Relaxed point defects in TeSe2 (C2)

Each is one defect in a periodic cell, named by the atoms that it adds and removes. Nearby atoms may have rearranged, and its site needn't be the most stable one. Unless it was free, the lattice is the bulk crystal's, which may come from another functional.

One interstitial Se atom (Se33Te16, charge -2), loosely relaxed in r2SCAN+rVV10:
49
Lattice="-7.5994 -8.5141 -0.1126 7.5994 -8.5141 0.1126 -7.5507 0 10.5779" pbc="T T T"
Te -3.75 -9.554 0.017
Te 0.021 -7.48 0.037
Te -0.02 -15.868 0.059
Te -0.351 -11.773 0.09
Te 3.795 -5.338 0.16
Te 3.754 -9.505 0.288
Se 0.92 -13.407 1.602
Se -2.736 -6.807 1.641
Se -2.67 -2.808 1.555
Se -6.621 -8.989 1.706
Se 1.141 -4.901 1.815
Se -2.992 -11.297 1.873
Se 0.518 -9.311 1.893
Se 4.564 -6.927 2.048
Se -8.439 -9.059 3.363
Se -4.502 -6.818 3.364
Se -4.505 -2.949 3.419
Se 2.584 -7.293 3.458
Se -0.743 -4.781 3.496
Se -4.815 -11.138 3.558
Se -1.183 -9.105 3.587
Se -0.716 -13.122 3.708
Te -3.946 -14.028 5.225
Te 0.787 -11.629 5.241
Te -7.615 -7.384 5.152
Te -3.794 -1.109 5.219
Te -7.582 -11.699 5.276
Te -3.546 -5.288 5.258
Te -4.009 -9.446 5.396
Te -0.088 -7.462 5.376
Se -1.837 -12.532 5.918
Se -10.645 -7.198 6.884
Se -6.779 -8.994 7.05
Se -6.089 -4.822 6.971
Se -6.794 -13.376 7.118
Se -2.816 -7.031 7.141
Se -2.744 -2.654 7.071
Se 0.801 -9.006 7.269
Se -3.513 -11.065 7.387
Se -7.975 -4.736 8.646
Se -8.629 -13.38 8.748
Se -8.563 -8.954 8.739
Se -12.221 -7.014 8.705
Se -4.595 -6.951 8.842
Se -4.532 -2.621 8.825
Se -0.93 -9.08 8.946
Se -5.17 -10.823 9.149
Te -11.146 -5.225 10.342
Te -7.235 -3.229 10.568

One interstitial Se atom (Se33Te16, charge -4), loosely relaxed in r2SCAN+rVV10:
49
Lattice="-7.5994 -8.5141 -0.1126 7.5994 -8.5141 0.1126 -7.5507 0 10.5779" pbc="T T T"
Te 0.079 -11.67 0.017
Te -3.738 -5.308 0.013
Te -3.715 -9.557 0.07
Te 4.135 -5.11 0.381
Se -6.291 -9.125 1.544
Se 1.094 -9.02 1.494
Se 1.05 -5.057 1.539
Se -2.579 -2.586 1.543
Se 5.117 -7.061 1.633
Se 1.057 -13.248 1.753
Se -2.912 -6.933 1.817
Se -2.731 -10.984 1.859
Se -8.41 -9.105 3.368
Se -4.512 -2.582 3.353
Se -0.848 -13.289 3.512
Se -0.569 -8.954 3.48
Se -4.945 -6.925 3.62
Se -5.464 -11.688 3.709
Se 2.856 -7.103 3.724
Se -1.35 -5.042 3.862
Te -4.328 -9.911 5.162
Te -7.691 -7.54 5.227
Te 0.48 -7.26 5.224
Te -3.613 -1.069 5.202
Te -3.783 -13.867 5.256
Te -7.871 -11.906 5.284
Te 0.084 -11.71 5.279
Te -4.203 -5.284 5.404
Se -1.81 -8.48 5.754
Se -10.268 -6.922 6.911
Se -3.137 -11.33 7.026
Se 1.531 -9.009 6.999
Se -6.624 -4.85 6.975
Se -2.804 -2.77 7.034
Se -6.774 -13.313 7.079
Se -6.85 -9.168 7.062
Se -3.399 -6.939 7.338
Se -0.378 -8.897 8.666
Se -12.122 -6.888 8.722
Se -8.564 -4.651 8.744
Se -8.742 -9.125 8.819
Se -4.725 -11.247 8.859
Se -4.632 -2.697 8.983
Se -8.825 -13.348 9.101
Se -4.862 -6.469 9.201
Te -7.171 -16.001 10.503
Te -3.454 -9.48 10.477
Te -7.772 -7.427 10.539
Te -7.412 -3.28 10.567

One interstitial Se atom (Se33Te16, charge +1, atomic moments summing to 0.7 μB), loosely relaxed in r2SCAN+rVV10:
49
Lattice="-7.5994 -8.5141 -0.1126 7.5994 -8.5141 0.1126 -7.5507 0 10.5779" pbc="T T T"
Te -3.845 -9.549 0.025
Te -0.193 -11.701 0.108
Te 3.746 -5.257 0.11
Se -6.639 -9.044 1.664
Se 1.015 -8.949 1.698
Se -2.677 -2.653 1.654
Se 0.96 -13.396 1.767
Se -2.756 -6.936 1.758
Se 0.888 -4.789 1.799
Se -3.123 -11.205 1.933
Se 4.744 -6.878 1.878
Se -8.446 -9.019 3.368
Se -4.531 -6.907 3.446
Se -4.408 -2.636 3.36
Se -0.618 -13.266 3.538
Se -5.03 -11.197 3.482
Se -0.627 -8.922 3.5
Se 2.947 -6.929 3.544
Se -0.885 -4.755 3.503
Te -7.58 -7.439 5.234
Te -3.843 -13.797 5.283
Te 0.647 -11.741 5.303
Te -7.678 -11.641 5.277
Te -3.671 -5.298 5.33
Te -3.647 -0.982 5.252
Te -4.294 -9.582 5.417
Te 0.227 -7.299 5.367
Se -1.735 -10.525 5.465
Se -10.463 -6.905 6.971
Se -6.769 -13.268 7.127
Se 1.225 -9.003 7.09
Se -6.469 -4.903 7.138
Se -2.835 -2.646 7.117
Se -3.44 -11.352 7.235
Se -6.887 -9.108 7.153
Se -2.941 -6.994 7.168
Se -8.36 -4.659 8.649
Se -0.634 -9.059 8.706
Se -12.182 -6.928 8.703
Se -8.593 -13.254 8.811
Se -8.632 -8.978 8.824
Se -4.72 -6.884 8.833
Se -4.638 -2.602 8.82
Se -5.053 -11.159 9.144
Te -7.504 -15.961 10.496
Te -11.249 -5.294 10.513
Te -7.477 -3.085 10.529
Te -3.688 -9.542 10.619
Te -7.585 -7.308 10.555

One interstitial Se atom (Se33Te16, charge -1, atomic moments summing to 0.6 μB), relaxed in r2SCAN+rVV10:
49
Lattice="-7.5994 -8.5141 -0.1126 7.5994 -8.5141 0.1126 -7.5507 0 10.5779" pbc="T T T"
Te -0.041 -15.9 0.023
Te -3.747 -9.561 0.018
Te 0.021 -7.411 0.04
Te -0.322 -11.734 0.059
Te 3.84 -9.497 0.227
Te 3.742 -5.28 0.187
Se 1.032 -13.413 1.487
Se -2.681 -2.803 1.604
Se -6.604 -9.007 1.675
Se -2.732 -6.846 1.684
Se 1.059 -4.853 1.821
Se -2.978 -11.293 1.883
Se 0.679 -9.169 1.894
Se 4.617 -6.864 2.067
Se -8.39 -9.046 3.37
Se -4.527 -6.853 3.39
Se -4.463 -2.854 3.415
Se -0.531 -13.239 3.453
Se -4.841 -11.105 3.522
Se 2.682 -7.136 3.544
Se -0.81 -4.776 3.514
Se -1.087 -9.081 3.573
Te -7.558 -7.383 5.171
Te -7.615 -11.703 5.292
Te 0.63 -11.669 5.293
Te -3.62 -5.297 5.286
Te -3.726 -1.124 5.256
Te -4.215 -14.041 5.381
Te -3.977 -9.495 5.379
Te -0.137 -7.441 5.394
Se -1.826 -12.624 5.646
Se -6.732 -9.021 7.049
Se -10.645 -7.157 6.978
Se -6.143 -4.838 7.038
Se -2.745 -2.68 7.107
Se -6.901 -13.388 7.174
Se 0.83 -9.045 7.219
Se -2.882 -7.016 7.18
Se -3.442 -11.238 7.302
Se -8.05 -4.757 8.639
Se -8.53 -8.92 8.732
Se -8.751 -13.322 8.811
Se -12.239 -7.063 8.768
Se -4.55 -2.642 8.844
Se -0.916 -9.116 8.897
Se -4.654 -6.933 8.894
Se -5.042 -10.866 9.1
Te -11.106 -5.271 10.373
Te -7.332 -3.198 10.547

Te in place of one Se atom (Se31Te17, charge -2), loosely relaxed in r2SCAN+rVV10:
48
Lattice="-7.5994 -8.5141 -0.1126 7.5994 -8.5141 0.1126 -7.5507 0 10.5779" pbc="T T T"
Te 0.049 -15.956 0.021
Te -3.714 -9.513 -0.025
Te 0.149 -7.404 0.007
Te -3.694 -5.371 -0.036
Te 0.06 -3.187 0.043
Te 3.903 -9.56 0.065
Te 3.853 -5.324 0.094
Se -2.666 -7.001 1.628
Se 1.042 -9.082 1.705
Se -6.633 -9.048 1.682
Se -2.797 -2.701 1.725
Te 1.134 -13.467 1.839
Se -2.832 -11.192 1.751
Se 4.797 -6.958 1.813
Se 0.997 -4.847 1.78
Se -4.723 -11.153 3.452
Se -8.584 -9.029 3.456
Se -0.958 -9.047 3.546
Se -4.724 -2.668 3.478
Se -0.978 -13.313 3.595
Se -4.824 -6.992 3.597
Se 2.789 -6.961 3.635
Se -1.002 -4.857 3.557
Te -7.675 -11.737 5.2
Te -7.731 -7.424 5.23
Te -3.909 -13.868 5.279
Te -0.038 -11.659 5.343
Te -3.863 -9.538 5.262
Te -0.076 -7.472 5.324
Te -3.844 -5.36 5.276
Te -3.862 -1.033 5.279
Se -6.719 -13.333 7.039
Se -6.692 -9.054 7.013
Se -10.494 -6.954 6.97
Se -6.676 -4.786 7.036
Se -2.865 -11.194 7.069
Se 0.907 -9.1 7.142
Se -2.876 -6.974 7.089
Se -2.884 -2.659 7.1
Se -8.434 -8.95 8.747
Se -12.257 -6.947 8.721
Se -8.486 -13.305 8.756
Se -4.602 -11.137 8.798
Se -4.658 -6.921 8.845
Se -8.427 -4.762 8.767
Se -4.625 -2.607 8.829
Se -0.868 -9.086 8.876
Te -7.538 -11.666 10.549

Te in place of one Se atom (Se31Te17, charge -4), loosely relaxed in r2SCAN+rVV10:
48
Lattice="-7.5994 -8.5141 -0.1126 7.5994 -8.5141 0.1126 -7.5507 0 10.5779" pbc="T T T"
Te 0.159 -15.999 0.015
Te -3.625 -9.375 -0.008
Te 0.236 -7.276 0.037
Te -3.662 -5.263 -0.021
Te 0.273 -3.098 0.084
Se -2.619 -2.802 1.535
Se -6.486 -9.101 1.598
Se -2.709 -6.915 1.647
Se -2.76 -11.119 1.715
Se 1.033 -9.056 1.75
Se 4.981 -6.942 1.702
Se 1.225 -4.795 1.691
Te 1.148 -13.434 1.831
Se -4.673 -11.099 3.436
Se -0.912 -8.967 3.466
Se -1.085 -13.377 3.616
Se -8.864 -9.194 3.621
Se 2.838 -6.946 3.585
Se -5.056 -6.992 3.729
Se -1.171 -4.866 3.679
Se -5.005 -2.862 3.653
Te -7.681 -11.724 5.187
Te -7.855 -7.537 5.233
Te -3.901 -13.913 5.253
Te -3.796 -9.505 5.26
Te -0.083 -7.34 5.264
Te -4.017 -5.238 5.273
Te -4.042 -1.145 5.294
Te -0.226 -11.729 5.375
Se -10.482 -6.955 6.932
Se -6.66 -13.351 6.988
Se -2.754 -11.226 7.003
Se -6.737 -9.031 7.046
Se -2.87 -6.905 7.048
Se -6.722 -4.768 6.997
Se 0.928 -9.079 7.055
Se -2.991 -2.624 7.096
Se -8.453 -13.315 8.743
Se -4.585 -11.151 8.773
Se -8.465 -8.871 8.84
Se -12.314 -6.955 8.799
Se -4.587 -6.824 8.811
Se -0.82 -9.078 8.857
Se -8.459 -4.753 8.91
Se -4.742 -2.575 8.987
Te -7.516 -11.668 10.534
Te -3.618 -9.653 10.627
Te -3.501 -5.281 10.626

Te in place of one Se atom (Se31Te17, charge -1, atomic moments summing to 0.6 μB), loosely relaxed in r2SCAN+rVV10:
48
Lattice="-7.5994 -8.5141 -0.1126 7.5994 -8.5141 0.1126 -7.5507 0 10.5779" pbc="T T T"
Te -0.008 -15.954 0
Te -3.769 -9.53 -0.048
Te 0.007 -3.169 0.021
Te 3.829 -9.564 0.056
Te 3.799 -5.315 0.079
Se -6.694 -9.066 1.696
Se -2.775 -6.994 1.671
Te 1.089 -13.448 1.828
Se -2.88 -11.206 1.759
Se 0.938 -9.092 1.764
Se 0.908 -4.834 1.817
Se -2.875 -2.702 1.758
Se 4.707 -6.956 1.865
Se -4.674 -11.139 3.444
Se -8.512 -9.022 3.425
Se -0.894 -9.051 3.511
Se -0.922 -4.813 3.522
Se -4.679 -2.662 3.464
Se -0.922 -13.304 3.591
Se -4.7 -6.979 3.555
Se 2.872 -6.937 3.592
Te -7.616 -11.709 5.224
Te -7.648 -7.406 5.238
Te -3.857 -13.836 5.294
Te -3.785 -9.54 5.287
Te -0.016 -7.458 5.338
Te -3.798 -5.348 5.312
Te -3.795 -1.029 5.296
Te 0.016 -11.669 5.372
Se -6.707 -13.352 7.042
Se -6.686 -9.064 7.03
Se -10.488 -6.956 6.97
Se -2.856 -11.221 7.092
Se -2.879 -6.987 7.119
Se -6.671 -4.813 7.061
Se -2.865 -2.671 7.109
Se 0.917 -9.1 7.154
Se -8.487 -13.321 8.73
Se -8.451 -8.964 8.725
Se -12.257 -6.946 8.698
Se -4.62 -11.156 8.784
Se -4.671 -6.932 8.837
Se -8.438 -4.78 8.759
Se -4.63 -2.63 8.806
Se -0.871 -9.093 8.854
Te -7.573 -11.671 10.518
Te -11.281 -5.356 10.513
Te -7.481 -7.409 10.57

Te in place of one Se atom (Se31Te17, charge -3, atomic moments summing to 0.7 μB), relaxed in r2SCAN+rVV10:
48
Lattice="-7.5994 -8.5141 -0.1126 7.5994 -8.5141 0.1126 -7.5507 0 10.5779" pbc="T T T"
Te 0.077 -15.993 0.014
Te -3.678 -9.419 -0.01
Te 0.201 -7.311 0.028
Te -3.691 -5.317 -0.034
Te 3.98 -5.276 0.071
Te 0.171 -3.139 0.058
Se -6.568 -9.074 1.625
Se -2.71 -6.954 1.635
Se -2.678 -2.749 1.611
Se -2.81 -11.142 1.74
Se 1.11 -4.812 1.711
Te 1.144 -13.436 1.832
Se 1.027 -9.063 1.75
Se 4.892 -6.939 1.783
Se -4.687 -11.113 3.441
Se -0.884 -8.982 3.476
Se -1.008 -13.329 3.597
Se -8.784 -9.146 3.567
Se 2.888 -6.923 3.575
Se -1.126 -4.865 3.638
Se -4.897 -2.782 3.603
Se -4.981 -6.992 3.68
Te -7.713 -11.739 5.198
Te -7.833 -7.505 5.236
Te -3.86 -13.874 5.268
Te -3.806 -9.508 5.261
Te -0.035 -7.375 5.288
Te -3.964 -5.291 5.277
Te -3.967 -1.117 5.295
Te -0.128 -11.691 5.365
Se -10.461 -6.959 6.949
Se -6.702 -13.34 7.016
Se -2.777 -11.201 7.025
Se -6.743 -9.034 7.046
Se -6.687 -4.777 7.01
Se 0.947 -9.078 7.084
Se -2.891 -6.922 7.072
Se -2.953 -2.651 7.119
Se -12.275 -6.944 8.748
Se -8.479 -13.309 8.752
Se -4.576 -11.151 8.768
Se -0.838 -9.081 8.848
Se -8.465 -8.894 8.814
Se -4.616 -6.847 8.836
Se -8.437 -4.755 8.838
Se -4.7 -2.582 8.925
Te -7.528 -11.66 10.533
Te -3.632 -9.632 10.631

Se in place of one Te atom (Se33Te15, charge -2), relaxed in r2SCAN+rVV10:
48
Lattice="-7.5994 -8.5141 -0.1126 7.5994 -8.5141 0.1126 -7.5507 0 10.5779" pbc="T T T"
Se -0.059 -16.219 0.032
Te 3.652 -9.546 0.071
Se -6.693 -9.102 1.613
Se -2.897 -11.189 1.745
Se -2.881 -6.917 1.736
Se -2.879 -2.683 1.714
Se 0.882 -13.312 1.774
Se 0.865 -9.071 1.817
Se 0.902 -4.787 1.81
Se 4.578 -6.927 1.91
Se -8.474 -9.093 3.423
Se -0.816 -13.23 3.505
Se -4.679 -11.108 3.481
Se -4.661 -6.883 3.457
Se -0.835 -4.71 3.534
Se -4.626 -2.662 3.476
Se -0.923 -9.024 3.579
Se 2.847 -6.877 3.63
Te -7.558 -7.471 5.234
Te -3.764 -13.806 5.335
Te -7.488 -11.614 5.263
Te -3.712 -9.5 5.317
Te -3.727 -5.339 5.33
Te -3.655 -1.066 5.295
Te 0.114 -11.618 5.359
Te 0.045 -7.47 5.434
Se -6.56 -9.075 6.956
Se -10.432 -6.969 6.98
Se -6.607 -4.793 7.035
Se -2.723 -2.667 7.045
Se -6.664 -13.295 7.094
Se -2.793 -11.116 7.074
Se 1.079 -9.099 7.072
Se -2.821 -6.998 7.095
Se -12.287 -6.942 8.702
Se -8.458 -4.754 8.72
Se -8.481 -13.306 8.772
Se -4.703 -2.644 8.844
Se -4.747 -11.124 8.855
Se -8.606 -9.066 8.852
Se -4.825 -6.972 8.872
Se -0.988 -9.09 9.11
Te -11.427 -9.574 10.51
Te -11.39 -5.305 10.485
Te -7.603 -3.128 10.545
Te -7.642 -11.652 10.562
Te -7.653 -7.469 10.575
Te -3.883 -5.337 10.629

Se in place of one Te atom (Se33Te15, charge -4), loosely relaxed in r2SCAN+rVV10:
48
Lattice="-7.5994 -8.5141 -0.1126 7.5994 -8.5141 0.1126 -7.5507 0 10.5779" pbc="T T T"
Te -3.763 -5.136 -0.052
Te -3.83 -9.573 -0.03
Te 0.059 -7.297 0.02
Te 4.028 -5.363 0.088
Se 0.136 -15.792 0.57
Se 1.22 -8.992 1.536
Se -2.738 -11.134 1.632
Se -2.77 -2.659 1.631
Se -6.801 -9.122 1.66
Se -2.937 -6.917 1.748
Se 0.92 -4.731 1.748
Se 1.186 -12.942 1.79
Se 5.081 -7.072 1.768
Se -0.723 -13.167 3.393
Se -4.724 -6.845 3.429
Se -0.85 -4.787 3.435
Se -4.828 -11.268 3.488
Se -8.672 -9.137 3.527
Se 2.978 -7.112 3.507
Se -4.781 -2.581 3.591
Se -1.076 -9.216 3.705
Te -3.859 -13.92 5.173
Te -7.694 -11.727 5.224
Te -7.689 -7.424 5.227
Te -0.087 -11.532 5.311
Te -4.008 -9.733 5.274
Te -3.765 -5.269 5.276
Te -0.041 -7.63 5.383
Te -3.827 -1.077 5.383
Se -6.648 -13.338 7.011
Se -2.927 -11.37 6.994
Se -6.794 -4.861 7.009
Se -6.768 -9.048 7.054
Se -10.664 -6.959 7.065
Se -2.779 -6.958 7.057
Se 0.807 -9.195 7.245
Se -2.918 -2.774 7.181
Se -12.378 -6.851 8.733
Se -8.529 -4.77 8.661
Se -8.24 -13.276 8.84
Se -4.634 -11.265 8.77
Se -8.498 -8.929 8.787
Se -4.516 -6.882 8.802
Se -4.751 -2.707 8.884
Se -1.147 -9.32 8.962
Te -7.618 -2.836 10.476
Te -7.332 -11.392 10.574
Te -3.488 -9.521 10.561

Se in place of one Te atom (Se33Te15, charge -3, atomic moments summing to 0.7 μB), loosely relaxed in r2SCAN+rVV10:
48
Lattice="-7.5994 -8.5141 -0.1126 7.5994 -8.5141 0.1126 -7.5507 0 10.5779" pbc="T T T"
Te 0.16 -11.528 0.026
Te -3.78 -9.572 -0.041
Te 0.043 -7.439 0.031
Te -3.767 -5.253 -0.029
Te 3.918 -5.328 0.091
Se 0.083 -16.041 0.228
Se 1.172 -9.073 1.614
Se -2.791 -11.157 1.684
Se -6.694 -9.038 1.658
Se -2.851 -6.962 1.744
Se -2.764 -2.662 1.674
Se 1.037 -13.169 1.822
Se 4.866 -7.005 1.837
Se 0.961 -4.746 1.771
Se -0.82 -13.201 3.455
Se -4.856 -11.208 3.527
Se -8.552 -9.037 3.456
Se 2.897 -7.009 3.542
Se -4.706 -6.89 3.453
Se -0.881 -4.777 3.484
Se -4.731 -2.585 3.502
Se -1.127 -9.208 3.705
Te -3.867 -13.848 5.227
Te -7.691 -11.696 5.222
Te -7.629 -7.391 5.227
Te -0.064 -11.523 5.3
Te -4.008 -9.642 5.295
Te -0.073 -7.578 5.343
Te -3.777 -5.308 5.278
Te -3.809 -1.048 5.303
Se -6.686 -13.298 7.049
Se -2.933 -11.271 7.035
Se -6.707 -9.056 7.022
Se -10.577 -6.906 7.025
Se -6.72 -4.784 7.019
Se -2.817 -6.96 7.087
Se -2.862 -2.726 7.098
Se 0.799 -9.15 7.215
Se -12.31 -6.87 8.715
Se -8.437 -4.7 8.714
Se -8.346 -13.258 8.822
Se -4.628 -11.19 8.828
Se -8.481 -8.996 8.766
Se -4.575 -6.897 8.819
Se -4.655 -2.673 8.828
Se -1.045 -9.199 8.882
Te -3.535 -9.519 10.617
Te -7.509 -3.028 10.555
